Relaxed structures from a DFT study of the (11-28)[1-100] symmetric tilt grain boundary in hcp Zr

They can include metastable forms and reference structures, such as a clean host or a free molecule. Learned potentials proposed many of the starting structures, and made any amorphous part.

One form of the boundary (Zr84), relaxed in r2SCAN:
84
Lattice="5.6207 0 0 0 13.9661 0 0 0 25.119" pbc="T T T"
Zr 5.166 6.562 0.685
Zr 3.265 13.545 0.685
Zr 0.341 1.271 1.245
Zr 2.47 8.254 1.245
Zr 3.294 2.839 1.641
Zr 5.137 9.822 1.641
Zr 0.484 4.144 2.542
Zr 2.327 11.127 2.542
Zr 3.151 5.712 2.937
Zr 5.28 12.695 2.937
Zr 2.356 0.421 3.498
Zr 0.455 7.404 3.498
Zr 5.072 1.608 4.197
Zr 3.359 8.591 4.197
Zr 2.528 3.257 4.785
Zr 0.283 10.24 4.785
Zr 4.943 5.112 5.407
Zr 3.488 12.095 5.407
Zr 2.129 6.113 5.83
Zr 0.681 13.096 5.83
Zr 2.999 1.007 6.703
Zr 5.432 7.99 6.703
Zr 0.374 2.684 6.898
Zr 2.437 9.667 6.898
Zr 5.352 0.038 8.371
Zr 3.277 3.851 8.371
Zr 0.406 5.35 8.371
Zr 3.079 7.021 8.371
Zr 5.154 10.834 8.371
Zr 2.405 12.333 8.371
Zr 0.374 2.684 9.844
Zr 2.437 9.667 9.844
Zr 2.999 1.007 10.039
Zr 5.432 7.99 10.039
Zr 2.129 6.113 10.912
Zr 0.681 13.096 10.912
Zr 4.943 5.112 11.334
Zr 3.488 12.095 11.334
Zr 2.528 3.257 11.957
Zr 0.283 10.24 11.957
Zr 5.072 1.608 12.544
Zr 3.359 8.591 12.544
Zr 2.356 0.421 13.244
Zr 0.455 7.404 13.244
Zr 3.151 5.712 13.804
Zr 5.28 12.695 13.804
Zr 0.484 4.144 14.2
Zr 2.327 11.127 14.2
Zr 3.294 2.839 15.101
Zr 5.137 9.822 15.101
Zr 0.341 1.271 15.497
Zr 2.47 8.254 15.497
Zr 5.166 6.562 16.057
Zr 3.265 13.545 16.057
Zr 2.262 5.375 16.757
Zr 0.548 12.358 16.757
Zr 5.338 3.726 17.345
Zr 3.093 10.709 17.345
Zr 2.133 1.872 17.967
Zr 0.677 8.855 17.967
Zr 4.939 0.87 18.389
Zr 3.492 7.853 18.389
Zr 0.189 5.976 19.262
Zr 2.622 12.959 19.262
Zr 3.184 4.299 19.457
Zr 5.247 11.282 19.457
Zr 3.216 1.633 20.93
Zr 0.467 3.132 20.93
Zr 2.542 6.945 20.93
Zr 5.215 8.616 20.93
Zr 2.344 10.115 20.93
Zr 0.269 13.928 20.93
Zr 3.184 4.299 22.404
Zr 5.247 11.282 22.404
Zr 0.189 5.976 22.598
Zr 2.622 12.959 22.598
Zr 4.939 0.87 23.472
Zr 3.492 7.853 23.472
Zr 2.133 1.872 23.894
Zr 0.677 8.855 23.894
Zr 5.338 3.726 24.516
Zr 3.093 10.709 24.516
Zr 2.262 5.375 25.104
Zr 0.548 12.358 25.104

One form of the boundary (Zr80), relaxed in r2SCAN:
80
Lattice="5.6207 0 0 0 13.9661 0 0 0 23.9856" pbc="T T T"
Zr 4.628 0.451 0.082
Zr 0.993 7.434 0.082
Zr 1.767 2.032 0.697
Zr 3.854 9.015 0.697
Zr 4.667 3.623 0.94
Zr 0.954 10.607 0.94
Zr 1.89 4.989 1.79
Zr 3.731 11.972 1.79
Zr 4.621 6.515 2.386
Zr 1 13.498 2.386
Zr 3.782 1.137 2.904
Zr 1.838 8.12 2.904
Zr 0.922 2.608 3.634
Zr 4.699 9.591 3.634
Zr 3.698 4.108 4.113
Zr 1.923 11.091 4.113
Zr 0.917 5.519 4.718
Zr 4.704 12.502 4.718
Zr 1.754 0.213 5.446
Zr 3.866 7.196 5.446
Zr 4.668 1.795 5.809
Zr 0.953 8.778 5.809
Zr 1.85 3.116 7.138
Zr 4.611 4.616 7.098
Zr 3.77 10.099 7.138
Zr 1.009 11.599 7.098
Zr 1.639 6.27 7.349
Zr 3.982 13.253 7.349
Zr 4.522 2.006 8.69
Zr 1.099 8.989 8.69
Zr 1.509 0.3 8.77
Zr 4.112 7.283 8.77
Zr 0.624 5.275 9.784
Zr 4.997 12.258 9.784
Zr 3.426 4.365 10.101
Zr 2.195 11.348 10.101
Zr 1.14 2.43 10.78
Zr 4.481 9.413 10.78
Zr 3.729 0.771 11.325
Zr 1.891 7.755 11.325
Zr 4.628 6.532 12.075
Zr 0.993 13.515 12.075
Zr 1.767 4.951 12.69
Zr 3.854 11.934 12.69
Zr 4.667 3.36 12.933
Zr 0.954 10.343 12.933
Zr 1.89 1.994 13.783
Zr 3.731 8.978 13.783
Zr 4.621 0.468 14.379
Zr 1 7.451 14.379
Zr 3.782 5.846 14.897
Zr 1.838 12.829 14.897
Zr 0.922 4.375 15.627
Zr 4.699 11.359 15.627
Zr 3.698 2.875 16.106
Zr 1.923 9.859 16.106
Zr 0.917 1.464 16.711
Zr 4.704 8.447 16.711
Zr 1.754 6.77 17.439
Zr 3.866 13.753 17.439
Zr 4.668 5.188 17.801
Zr 0.953 12.171 17.801
Zr 4.611 2.367 19.091
Zr 1.85 3.867 19.13
Zr 1.009 9.35 19.091
Zr 3.77 10.85 19.13
Zr 1.639 0.713 19.342
Zr 3.982 7.696 19.342
Zr 4.522 4.977 20.683
Zr 1.099 11.96 20.683
Zr 1.509 6.683 20.762
Zr 4.112 13.666 20.762
Zr 0.624 1.708 21.777
Zr 4.997 8.692 21.777
Zr 3.426 2.618 22.094
Zr 2.195 9.601 22.094
Zr 1.14 4.553 22.773
Zr 4.481 11.536 22.773
Zr 3.729 6.212 23.318
Zr 1.891 13.195 23.318

One form of the boundary (Zr88), relaxed in r2SCAN:
88
Lattice="5.6207 0 0 0 13.9661 0 0 0 26.3046" pbc="T T T"
Zr 5.112 5.806 0.486
Zr 3.319 12.789 0.486
Zr 0.269 0.507 1.126
Zr 2.542 7.49 1.126
Zr 3.573 2.388 1.697
Zr 4.858 9.371 1.697
Zr 0.755 3.357 2.189
Zr 2.055 10.34 2.189
Zr 3.104 5.269 3.073
Zr 5.327 12.252 3.073
Zr 0.323 6.933 3.187
Zr 2.487 13.916 3.187
Zr 0 1.138 4.696
Zr 2.81 2.654 4.696
Zr 0 4.341 4.696
Zr 2.81 8.121 4.696
Zr 0 9.637 4.696
Zr 2.81 11.324 4.696
Zr 5.297 6.933 6.205
Zr 3.134 13.916 6.205
Zr 2.517 5.269 6.319
Zr 0.294 12.252 6.319
Zr 4.866 3.357 7.204
Zr 3.565 10.34 7.204
Zr 2.048 2.388 7.696
Zr 0.763 9.371 7.696
Zr 5.352 0.507 8.267
Zr 3.079 7.49 8.267
Zr 0.509 5.806 8.906
Zr 2.301 12.789 8.906
Zr 3.311 4.616 9.548
Zr 5.12 11.6 9.548
Zr 0.344 3.049 10.173
Zr 2.466 10.033 10.173
Zr 3.236 1.381 10.479
Zr 5.195 8.364 10.479
Zr 0.508 0 11.273
Zr 2.302 6.983 11.273
Zr 5.195 5.602 12.066
Zr 3.236 12.585 12.066
Zr 2.466 3.934 12.372
Zr 0.344 10.917 12.372
Zr 5.12 2.367 12.997
Zr 3.311 9.35 12.997
Zr 2.301 1.178 13.639
Zr 0.509 8.161 13.639
Zr 3.079 6.476 14.278
Zr 5.352 13.459 14.278
Zr 0.763 4.595 14.849
Zr 2.048 11.578 14.849
Zr 3.565 3.626 15.341
Zr 4.866 10.609 15.341
Zr 0.294 1.714 16.226
Zr 2.517 8.697 16.226
Zr 3.134 0.05 16.34
Zr 5.297 7.033 16.34
Zr 2.81 2.642 17.849
Zr 0 4.329 17.849
Zr 2.81 5.845 17.849
Zr 0 9.625 17.849
Zr 2.81 11.313 17.849
Zr 0 12.828 17.849
Zr 2.487 0.05 19.358
Zr 0.323 7.033 19.358
Zr 5.327 1.714 19.472
Zr 3.104 8.697 19.472
Zr 2.055 3.626 20.356
Zr 0.755 10.609 20.356
Zr 4.858 4.595 20.849
Zr 3.573 11.578 20.849
Zr 2.542 6.476 21.419
Zr 0.269 13.459 21.419
Zr 3.319 1.178 22.059
Zr 5.112 8.161 22.059
Zr 0.5 2.367 22.7
Zr 2.31 9.35 22.7
Zr 3.154 3.934 23.325
Zr 5.277 10.917 23.325
Zr 0.425 5.602 23.632
Zr 2.385 12.585 23.632
Zr 5.113 0 24.425
Zr 3.318 6.983 24.425
Zr 2.385 1.381 25.218
Zr 0.425 8.364 25.218
Zr 5.277 3.049 25.524
Zr 3.154 10.033 25.524
Zr 2.31 4.616 26.149
Zr 0.5 11.6 26.149

The cleaved cell (Zr84, net moment 2.2 μB), relaxed in r2SCAN:
84
Lattice="5.6207 0 0 0 13.9661 0 0 0 38.1148" pbc="T T F"
Zr 5.527 5.824 6.706
Zr 2.745 7.284 7.231
Zr 4.557 0.421 7.256
Zr 1.68 1.944 7.701
Zr 5.526 8.735 7.692
Zr 2.697 10.368 8.181
Zr 4.56 3.388 8.355
Zr 1.698 4.907 8.88
Zr 5.451 11.9 8.923
Zr 2.711 13.459 9.376
Zr 4.541 6.378 9.509
Zr 1.742 8.026 10.02
Zr 5.544 0.927 10.051
Zr 4.509 9.456 10.538
Zr 2.685 2.492 10.591
Zr 1.778 10.991 11.112
Zr 5.489 3.927 11.327
Zr 2.654 5.473 11.899
Zr 4.579 12.425 11.872
Zr 1.77 -0.001 12.448
Zr 5.484 6.98 12.471
Zr 4.558 1.454 13.036
Zr 2.691 8.507 13.028
Zr 1.809 2.988 13.649
Zr 5.504 9.97 13.597
Zr 2.658 11.508 14.18
Zr 4.544 4.515 14.291
Zr 5.494 12.987 14.841
Zr 1.714 5.964 14.866
Zr 2.702 0.549 15.429
Zr 4.583 7.493 15.458
Zr 5.507 2.043 15.97
Zr 1.715 9.074 16.035
Zr 4.529 10.52 16.623
Zr 2.657 3.594 16.705
Zr 1.781 12.058 17.22
Zr 5.454 5.073 17.283
Zr 2.615 6.682 17.789
Zr 4.616 13.559 17.828
Zr 1.831 1.104 18.428
Zr 5.427 8.13 18.46
Zr 4.834 2.452 18.954
Zr 2.618 9.662 19.058
Zr 5.438 11.141 19.626
Zr 3.189 4.374 19.777
Zr 2.627 12.677 20.228
Zr 0.582 5.735 20.3
Zr 5.434 0.153 20.897
Zr 3.423 7.235 20.869
Zr 2.576 1.76 21.45
Zr 0.63 8.734 21.472
Zr 5.361 3.237 22.024
Zr 3.501 10.278 22.056
Zr 0.692 11.739 22.661
Zr 2.509 4.79 22.756
Zr 3.454 13.307 23.223
Zr 5.319 6.267 23.279
Zr 2.544 7.813 23.845
Zr 0.651 0.866 23.864
Zr 3.49 2.352 24.484
Zr 5.367 9.301 24.495
Zr 2.539 10.822 25.045
Zr 0.634 3.81 25.09
Zr 5.378 12.316 25.644
Zr 3.452 5.359 25.672
Zr 0.634 6.838 26.218
Zr 2.536 13.84 26.218
Zr 3.452 8.393 26.809
Zr 5.376 1.296 26.964
Zr 0.676 9.834 27.532
Zr 2.5 2.845 27.572
Zr 3.529 11.376 28.024
Zr 5.328 4.285 28.113
Zr 2.5 5.924 28.618
Zr 0.678 12.813 28.718
Zr 3.43 0.401 29.162
Zr 5.301 7.402 29.239
Zr 2.528 8.931 29.781
Zr 0.668 1.927 29.909
Zr 3.488 3.557 30.432
Zr 5.259 10.372 30.406
Zr 2.522 11.888 30.826
Zr 0.71 5.018 30.897
Zr 3.506 6.471 31.408

The cleaved cell (Zr84, net moment 4.4 μB), relaxed in r2SCAN under constraints:
84
Lattice="5.6207 0 0 0 13.9661 0 0 0 38.1148" pbc="T T F"
Zr 3.333 0.767 7.041
Zr 5.098 7.75 7.041
Zr 2.241 6.306 7.554
Zr 0.57 13.289 7.554
Zr 5.134 4.87 7.957
Zr 3.297 11.853 7.957
Zr 2.395 3.215 8.703
Zr 0.415 10.198 8.703
Zr 5.083 1.756 9.156
Zr 3.348 8.739 9.156
Zr 2.316 0.307 9.871
Zr 0.494 7.29 9.871
Zr 3.302 5.67 10.329
Zr 5.129 12.653 10.329
Zr 0.506 4.172 10.85
Zr 2.304 11.155 10.85
Zr 3.294 2.84 11.755
Zr 5.137 9.823 11.755
Zr 0.34 1.271 12.151
Zr 2.471 8.254 12.151
Zr 5.165 6.562 12.711
Zr 3.266 13.545 12.711
Zr 2.262 5.376 13.411
Zr 0.549 12.359 13.411
Zr 5.338 3.726 13.998
Zr 3.093 10.709 13.998
Zr 2.133 1.871 14.619
Zr 0.677 8.854 14.619
Zr 4.939 0.871 15.043
Zr 3.492 7.854 15.043
Zr 0.188 5.976 15.916
Zr 2.622 12.959 15.916
Zr 3.184 4.299 16.11
Zr 5.247 11.282 16.11
Zr 3.215 1.633 17.584
Zr 0.467 3.132 17.584
Zr 2.542 6.945 17.584
Zr 5.216 8.616 17.584
Zr 2.344 10.115 17.584
Zr 0.268 13.928 17.584
Zr 3.184 4.299 19.057
Zr 5.247 11.282 19.057
Zr 0.188 5.976 19.251
Zr 2.622 12.959 19.251
Zr 4.939 0.871 20.124
Zr 3.492 7.854 20.124
Zr 2.133 1.871 20.548
Zr 0.677 8.854 20.548
Zr 5.338 3.726 21.169
Zr 3.093 10.709 21.169
Zr 2.262 5.376 21.756
Zr 0.549 12.359 21.756
Zr 5.165 6.562 22.456
Zr 3.266 13.545 22.456
Zr 0.34 1.271 23.016
Zr 2.471 8.254 23.016
Zr 3.294 2.84 23.412
Zr 5.137 9.823 23.412
Zr 0.483 4.215 24.225
Zr 2.328 11.198 24.225
Zr 3.253 5.739 24.793
Zr 5.178 12.722 24.793
Zr 2.355 0.336 25.307
Zr 0.455 7.319 25.307
Zr 5.107 1.813 25.942
Zr 3.324 8.796 25.942
Zr 2.348 3.268 26.493
Zr 0.462 10.251 26.493
Zr 5.173 4.808 27.279
Zr 3.258 11.791 27.279
Zr 2.238 6.327 27.827
Zr 0.572 13.31 27.827
Zr 3.344 0.808 28.312
Zr 5.087 7.791 28.312
Zr 0.453 2.368 29.002
Zr 2.358 9.351 29.002
Zr 3.233 3.876 29.434
Zr 5.198 10.859 29.434
Zr 0.477 5.413 30.225
Zr 2.333 12.396 30.225
Zr 3.334 6.909 30.63
Zr 5.097 13.892 30.63
Zr 2.281 1.384 31.073
Zr 0.53 8.367 31.073

The cleaved cell (Zr84, net moment 6 μB), relaxed in r2SCAN under constraints:
84
Lattice="5.6207 0 0 0 13.9661 0 0 0 38.1148" pbc="T T F"
Zr 3.32 6.857 7.179
Zr 5.11 13.84 7.179
Zr 0.489 5.369 7.502
Zr 2.32 12.352 7.502
Zr 3.268 3.887 7.934
Zr 5.162 10.87 7.934
Zr 0.41 2.44 8.767
Zr 2.399 9.423 8.767
Zr 3.193 0.868 9.17
Zr 5.237 7.851 9.17
Zr 2.201 6.224 9.872
Zr 0.608 13.207 9.872
Zr 5.007 4.918 10.312
Zr 3.423 11.901 10.312
Zr 2.403 3.26 10.944
Zr 0.406 10.243 10.944
Zr 5.064 1.74 11.635
Zr 3.365 8.723 11.635
Zr 2.351 0.391 12.264
Zr 0.458 7.374 12.264
Zr 3.215 5.702 12.82
Zr 5.215 12.685 12.82
Zr 0.51 4.199 13.32
Zr 2.299 11.182 13.32
Zr 3.293 2.84 14.142
Zr 5.136 9.823 14.142
Zr 0.339 1.271 14.538
Zr 2.47 8.254 14.538
Zr 5.165 6.562 15.098
Zr 3.265 13.545 15.098
Zr 2.261 5.376 15.798
Zr 0.548 12.359 15.798
Zr 5.338 3.726 16.385
Zr 3.092 10.709 16.385
Zr 2.132 1.871 17.006
Zr 0.677 8.854 17.006
Zr 4.939 0.871 17.43
Zr 3.491 7.854 17.43
Zr 0.188 5.976 18.303
Zr 2.621 12.959 18.303
Zr 3.183 4.299 18.497
Zr 5.247 11.282 18.497
Zr 3.215 1.633 19.971
Zr 0.466 3.132 19.971
Zr 2.542 6.945 19.971
Zr 5.215 8.616 19.971
Zr 2.343 10.115 19.971
Zr 0.268 13.928 19.971
Zr 3.183 4.299 21.444
Zr 5.247 11.282 21.444
Zr 0.188 5.976 21.638
Zr 2.621 12.959 21.638
Zr 4.939 0.871 22.511
Zr 3.491 7.854 22.511
Zr 2.132 1.871 22.935
Zr 0.677 8.854 22.935
Zr 5.338 3.726 23.556
Zr 3.092 10.709 23.556
Zr 2.261 5.376 24.143
Zr 0.548 12.359 24.143
Zr 5.165 6.562 24.843
Zr 3.265 13.545 24.843
Zr 0.339 1.271 25.403
Zr 2.47 8.254 25.403
Zr 3.293 2.84 25.799
Zr 5.136 9.823 25.799
Zr 0.528 4.144 26.586
Zr 2.281 11.127 26.586
Zr 3.192 5.7 27.226
Zr 5.238 12.683 27.226
Zr 2.185 0.44 27.78
Zr 0.624 7.423 27.78
Zr 4.978 1.657 28.302
Zr 3.452 8.64 28.302
Zr 2.498 3.315 28.969
Zr 0.311 10.298 28.969
Zr 5.207 4.983 29.411
Zr 3.223 11.966 29.411
Zr 2.325 6.315 30.224
Zr 0.484 13.298 30.224
Zr 3.257 0.821 30.663
Zr 5.173 7.804 30.663
Zr 0.497 2.356 30.936
Zr 2.312 9.339 30.936
